Relaxed structures: Cmcm MgTi2O5(001) on C2/c Al2Ge2O7(100)

4 cells of MgTi2O5(001) on 1 of Al2Ge2O7(100), with [100] along [010]; the film is strained by +3.5% and +0.0% in the plane and −1.2% along its normal. The learned potential PET-MAD placed the film on the substrate, for up to three pairs of terminations. DFT then relaxed up to 6 Å on each side of the interface, with the rest of the substrate held and the rest of the film rigid, and the same atoms of each slab alone.

The interface (24 Al, 24 Ge, 16 Mg, 164 O and 32 Ti atoms), relaxed in r2SCAN+rVV10:
260
Lattice="7.7249 0 0 0 9.7034 0 0 0 53.76" pbc="T T F"
O 5.543 0.933 7.144
O 3.325 2.94 7.063
O 2.178 5.785 7.147
O 4.401 7.789 7.065
Ge 2.691 4.302 7.879
Ge 5.03 9.153 7.877
Al 4.298 1.856 7.956
Al 3.426 6.706 7.959
O 3.518 0.296 8.55
O 4.203 5.147 8.553
O 1.554 3.769 9.104
O 6.169 8.629 9.104
O 4.473 2.219 9.735
O 3.253 7.072 9.736
Al 3.287 0.669 10.308
Al 4.438 5.521 10.309
O 7.193 1.774 10.486
O 5.97 4.431 10.53
O 0.532 6.625 10.482
O 1.756 9.282 10.528
Ge 5.795 2.696 10.82
Ge 1.964 3.609 10.798
Ge 1.93 7.547 10.82
Ge 5.761 8.462 10.798
O 2.126 1.864 11.068
O 5.6 6.717 11.065
O 3.29 4.601 11.236
O 4.436 9.453 11.236
Al 0.595 0.73 11.307
Al 7.132 5.582 11.308
O 0.609 4.174 11.775
O 7.117 9.025 11.776
O 5.168 2.525 12.439
O 2.555 7.378 12.439
O 0.629 0.855 13.119
O 7.096 5.707 13.119
Al 0.591 4.33 13.597
Al 7.134 9.182 13.597
O 3.336 0.558 13.841
O 2.106 3.191 13.836
O 4.389 5.409 13.841
O 5.619 8.042 13.836
Ge 5.785 2.362 14.065
Ge 1.94 7.213 14.065
Ge 1.922 1.458 14.164
Ge 5.803 6.31 14.164
O 5.969 0.629 14.393
O 7.198 3.262 14.388
O 1.756 5.481 14.393
O 0.527 8.114 14.388
Al 3.271 4.342 14.631
Al 4.454 9.193 14.631
O 4.492 2.965 15.11
O 3.233 7.816 15.11
O 1.285 1.291 15.779
O 6.44 6.142 15.779
O 3.233 4.468 16.449
O 4.492 9.32 16.449
Al 4.454 3.091 16.927
Al 3.271 7.943 16.927
O 5.969 1.952 17.166
O 0.527 4.171 17.171
O 1.756 6.804 17.166
O 7.198 9.022 17.171
Ge 1.922 1.123 17.395
Ge 5.803 5.975 17.395
Ge 5.785 0.219 17.493
Ge 1.94 5.071 17.493
O 3.336 2.024 17.718
O 5.619 4.242 17.722
O 4.389 6.875 17.718
O 2.106 9.094 17.722
Al 7.134 3.103 17.961
Al 0.591 7.955 17.961
O 0.629 1.726 18.439
O 7.096 6.578 18.439
O 5.147 0.052 19.109
O 2.578 4.904 19.109
O 7.096 3.229 19.778
O 0.629 8.081 19.778
Al 0.591 1.853 20.257
Al 7.134 6.704 20.257
O 2.106 0.713 20.495
O 4.389 2.932 20.5
O 5.619 5.565 20.495
O 3.336 7.783 20.5
Ge 1.94 4.736 20.724
Ge 5.785 9.588 20.724
Ge 5.803 3.832 20.823
Ge 1.922 8.684 20.823
O 7.198 0.785 21.047
O 0.527 5.636 21.047
O 1.756 3.004 21.052
O 5.969 7.855 21.052
Al 3.271 1.864 21.291
Al 4.454 6.716 21.291
O 4.511 0.49 21.784
O 3.213 5.342 21.785
O 6.408 3.613 22.452
O 1.318 8.465 22.452
O 3.35 2.111 23.076
O 4.375 6.963 23.076
Al 4.536 0.68 23.609
Al 3.19 5.532 23.61
O 0.66 1.642 23.692
O 7.065 6.493 23.692
O 1.667 4.411 23.859
O 6.059 9.263 23.858
Ge 1.984 2.673 24.037
Ge 5.741 7.524 24.037
Ge 5.778 3.534 24.084
Ge 1.947 8.385 24.084
O 4.395 4.499 24.321
O 3.331 9.351 24.321
O 5.705 1.797 24.513
O 2.021 6.648 24.512
Al 7.314 0.713 24.703
Al 0.411 5.565 24.704
O 7.095 4.025 25.171
O 0.63 8.877 25.171
O 2.711 2.534 25.625
O 5.015 7.386 25.625
O 0.418 1.225 26.467
O 7.308 6.076 26.467
Ge 1.64 2.423 26.971
Al 6.854 4.347 27.009
Ge 6.087 7.275 26.971
Al 0.872 9.2 27.009
O 5.1 4.328 27.226
O 2.626 9.18 27.226
O 0.878 3.958 27.313
O 6.848 8.81 27.313
O 2.625 2.003 28.353
O 6.651 2.096 28.449
O 1.076 6.947 28.449
O 5.102 6.855 28.353
Ti 2.997 0.118 28.833
Ti 4.73 4.97 28.833
O 6.867 4.715 28.946
O 0.86 9.567 28.946
Ti 6.668 0.387 29.006
O 2.883 4.695 29.026
Ti 1.06 5.239 29.006
O 4.844 9.547 29.026
O 4.83 3.437 30.121
O 2.897 8.289 30.121
Ti 2.867 2.926 30.238
Ti 6.798 2.978 30.153
O 0.968 3.394 30.239
Ti 0.93 7.829 30.153
Ti 4.86 7.778 30.238
O 6.76 8.245 30.239
O 2.95 1.214 30.642
O 4.778 6.066 30.642
O 6.772 1.204 30.704
O 0.956 6.055 30.704
O 2.905 3.76 32.001
O 6.739 3.778 32.014
Mg 0.946 4.553 32.034
Mg 4.835 4.58 31.992
O 0.989 8.63 32.014
O 4.822 8.612 32.001
Mg 2.893 9.431 31.992
Mg 6.782 9.405 32.034
O 2.898 1.198 33.349
O 6.761 1.198 33.349
O 0.967 6.05 33.349
O 4.83 6.05 33.349
Ti 2.898 2.954 33.827
Ti 6.761 2.954 33.827
Ti 0.967 7.806 33.827
Ti 4.829 7.806 33.827
O 0.967 3.442 33.862
O 4.829 3.442 33.862
O 2.898 8.293 33.862
O 6.761 8.293 33.862
Ti 2.898 0.336 35.124
Ti 6.761 0.336 35.124
O 2.898 4.7 35.089
O 6.761 4.7 35.089
Ti 0.967 5.187 35.124
Ti 4.829 5.187 35.124
O 0.967 9.552 35.089
O 4.829 9.552 35.089
O 2.898 2.091 35.602
O 6.76 2.091 35.602
O 0.966 6.943 35.602
O 4.829 6.943 35.602
Mg 2.898 3.576 36.938
Mg 6.761 3.576 36.938
O 0.967 4.361 36.939
O 4.829 4.361 36.939
Mg 0.967 8.428 36.938
Mg 4.829 8.428 36.938
O 2.898 9.213 36.939
O 6.761 9.213 36.939
O 2.898 2.092 38.275
O 6.761 2.092 38.275
O 0.967 6.944 38.275
O 4.829 6.944 38.275
Ti 2.898 0.336 38.753
Ti 6.761 0.336 38.753
O 2.898 4.7 38.788
O 6.761 4.7 38.788
Ti 0.967 5.188 38.753
Ti 4.83 5.188 38.753
O 0.967 9.552 38.788
O 4.829 9.552 38.788
Ti 2.898 2.954 40.05
Ti 6.761 2.954 40.05
O 0.967 3.442 40.015
O 4.829 3.442 40.015
Ti 0.967 7.806 40.05
Ti 4.829 7.806 40.05
O 2.898 8.293 40.015
O 6.761 8.293 40.015
O 2.898 1.199 40.528
O 6.761 1.199 40.528
O 0.967 6.05 40.528
O 4.829 6.05 40.528
O 2.898 3.781 41.865
O 6.761 3.781 41.865
Mg 0.967 4.565 41.865
Mg 4.829 4.565 41.865
O 0.967 8.633 41.865
O 4.829 8.633 41.865
Mg 2.898 9.417 41.865
Mg 6.76 9.417 41.865
O 2.901 1.207 43.198
O 6.764 1.207 43.198
O 0.97 6.059 43.198
O 4.832 6.059 43.198
Ti 2.904 2.92 43.654
Ti 6.767 2.92 43.654
O 0.966 3.415 43.708
O 4.828 3.415 43.708
Ti 0.973 7.771 43.654
Ti 4.836 7.771 43.654
O 2.897 8.267 43.708
O 6.759 8.267 43.708
O 2.897 4.73 44.877
O 6.759 4.73 44.877
O 0.965 9.582 44.877
O 4.828 9.582 44.877
Ti 2.898 0.301 45.022
Ti 6.76 0.301 45.022
Ti 0.967 5.153 45.022
Ti 4.829 5.153 45.022
O 2.897 2.064 45.516
O 6.759 2.064 45.516
O 0.965 6.916 45.516
O 4.828 6.916 45.516
Mg 2.898 3.676 46.577
Mg 6.76 3.676 46.577
Mg 0.967 8.528 46.577
Mg 4.829 8.528 46.577
O 0.969 4.229 46.689
O 4.831 4.229 46.689
O 2.9 9.08 46.689
O 6.762 9.08 46.689

The strained slab of Cmcm MgTi2O5(001) alone (16 Mg, 80 O and 32 Ti atoms), relaxed in r2SCAN+rVV10:
128
Lattice="7.7249 0 0 0 9.7034 0 0 0 32" pbc="T T F"
O 2.9 2.082 6.882
O 6.763 2.081 6.883
O 0.968 6.933 6.882
O 4.83 6.933 6.883
O 2.899 4.776 7.459
O 6.761 4.776 7.459
O 0.968 9.628 7.459
O 4.83 9.628 7.459
Ti 2.898 0.446 7.572
Ti 6.76 0.446 7.572
Ti 0.968 5.298 7.572
Ti 4.83 5.297 7.572
Ti 2.902 3.067 8.511
Ti 6.765 3.067 8.512
Ti 0.971 7.919 8.512
Ti 4.833 7.918 8.511
O 0.967 3.449 8.599
O 4.83 3.449 8.599
O 2.899 8.301 8.599
O 6.761 8.301 8.599
O 2.899 1.24 9.174
O 6.761 1.24 9.174
O 0.968 6.091 9.174
O 4.831 6.091 9.174
O 2.899 3.77 10.443
O 6.762 3.77 10.443
O 0.968 8.622 10.443
O 4.83 8.622 10.443
Mg 0.969 4.53 10.491
Mg 4.831 4.53 10.491
Mg 2.9 9.382 10.491
Mg 6.762 9.382 10.491
O 2.9 1.192 11.788
O 6.762 1.192 11.788
O 0.968 6.044 11.788
O 4.831 6.044 11.788
Ti 2.899 2.948 12.265
Ti 6.762 2.948 12.265
O 0.968 3.435 12.301
O 4.83 3.435 12.301
Ti 0.968 7.8 12.265
Ti 4.831 7.8 12.265
O 2.899 8.287 12.301
O 6.762 8.287 12.301
O 2.899 4.694 13.528
O 6.762 4.694 13.528
O 0.968 9.546 13.528
O 4.831 9.546 13.528
Ti 2.899 0.329 13.562
Ti 6.762 0.329 13.562
Ti 0.968 5.181 13.562
Ti 4.831 5.181 13.562
O 2.899 2.085 14.04
O 6.761 2.085 14.04
O 0.968 6.937 14.04
O 4.83 6.937 14.04
Mg 2.899 3.57 15.377
Mg 6.762 3.57 15.377
O 0.968 4.355 15.377
O 4.831 4.355 15.377
Mg 0.968 8.422 15.377
Mg 4.83 8.422 15.377
O 2.899 9.207 15.377
O 6.762 9.207 15.377
O 2.899 2.086 16.714
O 6.762 2.086 16.714
O 0.968 6.937 16.714
O 4.83 6.937 16.714
Ti 2.9 0.33 17.192
Ti 6.762 0.33 17.192
O 2.899 4.694 17.227
O 6.762 4.694 17.227
Ti 0.968 5.181 17.192
Ti 4.831 5.181 17.192
O 0.968 9.546 17.227
O 4.831 9.546 17.227
Ti 2.899 2.948 18.489
Ti 6.762 2.948 18.489
O 0.968 3.436 18.454
O 4.83 3.436 18.454
Ti 0.968 7.8 18.489
Ti 4.831 7.8 18.489
O 2.899 8.287 18.454
O 6.762 8.287 18.454
O 2.899 1.193 18.966
O 6.762 1.193 18.966
O 0.968 6.044 18.966
O 4.831 6.044 18.966
O 2.899 3.775 20.303
O 6.762 3.775 20.303
Mg 0.968 4.559 20.303
Mg 4.83 4.559 20.303
O 0.968 8.627 20.303
O 4.83 8.627 20.303
Mg 2.899 9.411 20.303
Mg 6.762 9.411 20.303
O 2.902 1.201 21.637
O 6.765 1.201 21.637
O 0.971 6.053 21.637
O 4.834 6.053 21.637
Ti 2.905 2.913 22.093
Ti 6.768 2.913 22.093
O 0.967 3.409 22.146
O 4.829 3.409 22.146
Ti 0.974 7.765 22.093
Ti 4.837 7.765 22.093
O 2.898 8.26 22.146
O 6.761 8.26 22.146
O 2.898 4.724 23.315
O 6.76 4.724 23.315
O 0.966 9.576 23.315
O 4.829 9.576 23.315
Ti 2.899 0.295 23.461
Ti 6.761 0.295 23.461
Ti 0.968 5.147 23.461
Ti 4.83 5.147 23.461
O 2.898 2.058 23.955
O 6.76 2.058 23.955
O 0.966 6.909 23.955
O 4.829 6.909 23.955
Mg 2.899 3.67 25.016
Mg 6.761 3.67 25.016
Mg 0.968 8.522 25.016
Mg 4.83 8.522 25.016
O 0.97 4.223 25.127
O 4.832 4.223 25.127
O 2.901 9.074 25.127
O 6.763 9.074 25.127

The interface (24 Al, 24 Ge, 16 Mg, 164 O and 32 Ti atoms), relaxed in r2SCAN+rVV10:
260
Lattice="7.7249 0 0 0 9.7034 0 0 0 53.76" pbc="T T F"
O 5.543 0.933 7.042
O 3.325 2.94 6.961
O 2.178 5.785 7.045
O 4.401 7.789 6.962
Ge 2.691 4.302 7.777
Ge 5.03 9.153 7.775
Al 4.298 1.856 7.854
Al 3.426 6.706 7.856
O 3.518 0.296 8.448
O 4.203 5.147 8.451
O 1.554 3.769 9.002
O 6.169 8.629 9.002
O 4.473 2.219 9.633
O 3.253 7.072 9.634
Al 3.287 0.669 10.205
Al 4.438 5.521 10.207
O 7.193 1.774 10.383
O 5.97 4.431 10.427
O 0.532 6.625 10.38
O 1.756 9.282 10.426
Ge 5.795 2.696 10.718
Ge 1.964 3.609 10.695
Ge 1.93 7.547 10.718
Ge 5.761 8.462 10.696
O 2.126 1.864 10.966
O 5.6 6.717 10.963
O 3.29 4.601 11.133
O 4.436 9.453 11.134
Al 0.595 0.73 11.205
Al 7.132 5.582 11.206
O 0.609 4.174 11.673
O 7.117 9.025 11.674
O 5.168 2.525 12.337
O 2.555 7.378 12.337
O 0.629 0.855 13.017
O 7.096 5.707 13.017
Al 0.591 4.33 13.495
Al 7.134 9.182 13.495
O 3.336 0.558 13.739
O 2.106 3.191 13.734
O 4.389 5.409 13.739
O 5.619 8.042 13.734
Ge 5.785 2.362 13.963
Ge 1.94 7.213 13.963
Ge 1.922 1.458 14.062
Ge 5.803 6.31 14.062
O 5.969 0.629 14.291
O 7.198 3.262 14.286
O 1.756 5.481 14.291
O 0.527 8.114 14.286
Al 3.271 4.342 14.529
Al 4.454 9.193 14.529
O 4.492 2.965 15.008
O 3.233 7.816 15.008
O 1.285 1.291 15.677
O 6.44 6.142 15.677
O 3.233 4.468 16.347
O 4.492 9.32 16.347
Al 4.454 3.091 16.825
Al 3.271 7.943 16.825
O 5.969 1.952 17.064
O 0.527 4.171 17.068
O 1.756 6.804 17.064
O 7.198 9.022 17.068
Ge 1.922 1.123 17.293
Ge 5.803 5.975 17.293
Ge 5.785 0.219 17.391
Ge 1.94 5.071 17.391
O 3.336 2.024 17.616
O 5.619 4.242 17.62
O 4.389 6.875 17.616
O 2.106 9.094 17.62
Al 7.134 3.103 17.859
Al 0.591 7.955 17.859
O 0.629 1.726 18.337
O 7.096 6.578 18.337
O 5.147 0.052 19.007
O 2.578 4.904 19.007
O 7.096 3.229 19.676
O 0.629 8.081 19.676
Al 0.591 1.853 20.155
Al 7.134 6.704 20.155
O 2.106 0.713 20.393
O 4.389 2.932 20.398
O 5.619 5.565 20.393
O 3.336 7.783 20.398
Ge 1.94 4.736 20.622
Ge 5.785 9.588 20.622
Ge 5.803 3.832 20.721
Ge 1.922 8.684 20.721
O 7.198 0.785 20.945
O 0.527 5.636 20.945
O 1.756 3.004 20.95
O 5.969 7.855 20.95
Al 3.271 1.864 21.189
Al 4.454 6.716 21.189
O 4.513 0.49 21.679
O 3.212 5.341 21.679
O 6.444 3.622 22.336
O 1.28 8.472 22.335
O 3.249 2.029 22.98
O 4.477 6.88 22.981
Al 4.501 0.644 23.493
Al 3.224 5.496 23.493
O 1.728 4.345 23.851
O 5.998 9.198 23.851
Ge 5.798 3.513 23.953
Ge 1.928 8.364 23.953
O 0.622 1.655 24.096
Ge 2.026 2.62 24.102
O 7.104 6.507 24.098
Ge 5.7 7.473 24.102
O 4.41 4.464 24.217
O 3.316 9.315 24.215
O 5.628 1.787 24.351
O 2.097 6.638 24.35
Al 7.106 0.639 24.836
Al 0.62 5.491 24.836
O 7.032 4.016 25.088
O 0.695 8.868 25.087
O 3.01 2.538 25.573
O 4.716 7.39 25.574
O 7.029 0.544 26.64
O 0.697 5.394 26.64
Al 7.103 4.156 26.858
Al 0.623 9.009 26.858
Ge 2.206 2.141 27.045
Ge 5.521 6.993 27.046
O 2.165 0.409 27.148
O 5.562 5.261 27.148
O 0.715 2.939 27.24
O 7.012 7.791 27.24
O 3.053 3.192 28.322
Mg 1.479 4.556 28.26
O 4.674 8.043 28.323
Mg 6.248 9.408 28.261
O 6.563 3.506 28.543
O 1.163 8.357 28.543
Mg 4.754 4.179 28.568
Mg 2.973 9.031 28.569
O 6.637 0.905 29.732
O 1.09 5.756 29.732
O 3.096 0.839 29.804
O 4.63 5.691 29.804
Ti 6.871 2.706 30.152
O 1.033 3.106 30.227
Ti 0.857 7.558 30.151
O 6.694 7.957 30.227
Ti 2.92 2.553 30.377
O 4.765 3.116 30.418
Ti 4.808 7.405 30.377
O 2.962 7.968 30.418
Ti 6.763 0.056 31.519
O 6.774 4.351 31.456
Ti 0.964 4.908 31.519
O 0.953 9.203 31.456
O 2.881 4.373 31.579
Ti 4.809 4.775 31.584
O 4.846 9.225 31.578
Ti 2.918 9.627 31.584
O 6.855 1.753 32.006
O 0.872 6.605 32.006
O 2.793 1.717 32.059
O 4.934 6.568 32.059
Mg 2.854 3.24 33.384
Mg 6.793 3.221 33.352
O 0.953 4.049 33.37
O 4.837 3.997 33.37
Mg 0.934 8.072 33.352
Mg 4.873 8.092 33.384
O 2.891 8.848 33.37
O 6.774 8.901 33.37
O 2.898 1.745 34.705
O 6.76 1.745 34.705
O 0.967 6.597 34.705
O 4.829 6.597 34.705
O 2.898 4.354 35.218
O 6.76 4.354 35.218
Ti 0.967 4.841 35.183
Ti 4.829 4.841 35.183
O 0.967 9.205 35.218
O 4.829 9.205 35.218
Ti 2.898 9.693 35.183
Ti 6.761 9.693 35.183
O 0.967 3.095 36.445
O 4.829 3.095 36.445
O 2.898 7.947 36.445
O 6.76 7.947 36.445
Ti 2.898 2.608 36.48
Ti 6.76 2.608 36.48
Ti 0.967 7.46 36.48
Ti 4.829 7.46 36.48
O 2.898 0.852 36.958
O 6.76 0.852 36.958
O 0.967 5.704 36.958
O 4.829 5.704 36.958
O 2.898 3.434 38.295
O 6.76 3.434 38.295
Mg 0.966 4.218 38.295
Mg 4.829 4.218 38.295
O 0.967 8.286 38.295
O 4.829 8.286 38.295
Mg 2.898 9.07 38.295
Mg 6.76 9.07 38.295
O 2.898 0.852 39.632
O 6.761 0.852 39.632
O 0.967 5.704 39.632
O 4.829 5.704 39.632
Ti 2.898 2.607 40.109
Ti 6.76 2.607 40.109
O 0.967 3.095 40.145
O 4.829 3.095 40.145
Ti 0.967 7.459 40.109
Ti 4.829 7.459 40.109
O 2.898 7.947 40.145
O 6.76 7.947 40.145
O 2.898 4.353 41.372
O 6.76 4.353 41.372
Ti 0.967 4.841 41.406
Ti 4.829 4.841 41.406
O 0.967 9.205 41.372
O 4.829 9.205 41.372
Ti 2.898 9.692 41.406
Ti 6.76 9.692 41.406
O 2.897 1.745 41.884
O 6.76 1.745 41.884
O 0.966 6.597 41.884
O 4.829 6.597 41.884
Mg 2.897 3.251 43.184
Mg 6.759 3.251 43.184
O 0.967 4.016 43.237
O 4.829 4.016 43.237
Mg 0.965 8.102 43.184
Mg 4.828 8.102 43.184
O 2.898 8.867 43.237
O 6.76 8.867 43.237
O 2.893 1.704 44.509
O 6.755 1.704 44.509
O 0.962 6.555 44.509
O 4.824 6.555 44.509
O 2.897 4.335 45.086
O 6.76 4.335 45.086
O 0.966 9.187 45.086
O 4.828 9.187 45.086
Ti 0.961 4.72 45.165
Ti 4.823 4.72 45.165
Ti 2.892 9.572 45.165
Ti 6.755 9.572 45.165
Ti 2.893 2.498 46.113
Ti 6.755 2.498 46.113
Ti 0.962 7.35 46.113
Ti 4.824 7.35 46.113
O 0.965 3.019 46.237
O 4.828 3.019 46.237
O 2.897 7.871 46.237
O 6.759 7.871 46.237
O 2.896 0.858 46.799
O 6.759 0.858 46.799
O 0.965 5.71 46.799
O 4.827 5.71 46.799

The strained slab of Cmcm MgTi2O5(001) alone (16 Mg, 80 O and 32 Ti atoms), relaxed in r2SCAN+rVV10:
128
Lattice="7.7249 0 0 0 9.7034 0 0 0 32" pbc="T T F"
O 2.898 3.563 6.878
O 6.761 3.563 6.878
O 0.966 8.415 6.878
O 4.829 8.415 6.878
Mg 0.967 4.121 6.979
Mg 4.83 4.121 6.979
Mg 2.898 8.973 6.979
Mg 6.76 8.972 6.979
O 2.898 0.882 8.04
O 6.76 0.882 8.04
O 0.967 5.734 8.04
O 4.83 5.734 8.04
Ti 2.898 2.639 8.543
Ti 6.761 2.639 8.542
Ti 0.968 7.49 8.543
Ti 4.83 7.49 8.542
O 0.967 3.074 8.684
O 4.829 3.074 8.684
O 2.897 7.925 8.684
O 6.76 7.926 8.684
Ti 2.899 0.014 9.91
Ti 6.761 0.013 9.91
O 2.898 4.377 9.852
O 6.761 4.377 9.852
Ti 0.963 4.865 9.91
Ti 4.826 4.865 9.91
O 0.966 9.229 9.852
O 4.829 9.229 9.852
O 2.897 1.737 10.356
O 6.76 1.737 10.356
O 0.964 6.589 10.356
O 4.827 6.589 10.356
Mg 2.898 3.236 11.684
Mg 6.76 3.236 11.683
O 0.967 4.032 11.699
O 4.829 4.032 11.699
Mg 0.966 8.088 11.684
Mg 4.829 8.088 11.683
O 2.898 8.884 11.699
O 6.76 8.884 11.698
O 2.898 1.759 13.036
O 6.76 1.759 13.036
O 0.966 6.61 13.036
O 4.829 6.61 13.036
Ti 2.898 0.003 13.513
Ti 6.761 0.003 13.513
O 2.898 4.367 13.549
O 6.76 4.367 13.549
Ti 0.967 4.854 13.513
Ti 4.829 4.854 13.513
O 0.967 9.219 13.549
O 4.829 9.219 13.549
Ti 2.898 2.621 14.81
Ti 6.76 2.621 14.81
O 0.966 3.109 14.775
O 4.829 3.109 14.775
Ti 0.967 7.473 14.81
Ti 4.829 7.473 14.81
O 2.898 7.96 14.775
O 6.76 7.96 14.775
O 2.898 0.866 15.288
O 6.76 0.866 15.288
O 0.967 5.717 15.288
O 4.829 5.717 15.288
O 2.898 3.448 16.625
O 6.76 3.448 16.625
Mg 0.966 4.232 16.625
Mg 4.829 4.232 16.625
O 0.966 8.3 16.625
O 4.829 8.3 16.625
Mg 2.898 9.084 16.625
Mg 6.76 9.084 16.625
O 2.898 0.865 17.962
O 6.761 0.865 17.962
O 0.967 5.717 17.962
O 4.829 5.717 17.962
Ti 2.898 2.621 18.44
Ti 6.76 2.621 18.44
Ti 0.967 7.473 18.44
Ti 4.829 7.473 18.44
O 0.966 3.108 18.475
O 4.829 3.108 18.475
O 2.898 7.96 18.475
O 6.76 7.96 18.475
Ti 2.898 0.002 19.737
Ti 6.76 0.002 19.737
O 2.898 4.367 19.702
O 6.76 4.367 19.702
Ti 0.966 4.854 19.737
Ti 4.829 4.854 19.737
O 0.967 9.219 19.702
O 4.829 9.219 19.702
O 2.897 1.758 20.214
O 6.76 1.758 20.214
O 0.966 6.61 20.214
O 4.829 6.61 20.214
Mg 2.897 3.264 21.514
Mg 6.759 3.264 21.514
Mg 0.965 8.116 21.514
Mg 4.828 8.116 21.514
O 0.967 4.029 21.567
O 4.829 4.029 21.567
O 2.898 8.881 21.567
O 6.76 8.881 21.567
O 2.893 1.717 22.84
O 6.755 1.717 22.84
O 0.962 6.569 22.84
O 4.824 6.569 22.84
O 2.897 4.348 23.416
O 6.759 4.348 23.416
O 0.966 9.2 23.416
O 4.828 9.2 23.416
Ti 0.961 4.734 23.495
Ti 4.823 4.734 23.495
Ti 2.892 9.585 23.495
Ti 6.755 9.585 23.495
Ti 2.893 2.512 24.444
Ti 6.755 2.512 24.444
Ti 0.962 7.363 24.444
Ti 4.824 7.363 24.444
O 0.965 3.032 24.568
O 4.828 3.032 24.568
O 2.897 7.884 24.568
O 6.759 7.884 24.568
O 2.896 0.872 25.129
O 6.758 0.872 25.129
O 0.965 5.724 25.129
O 4.827 5.724 25.129
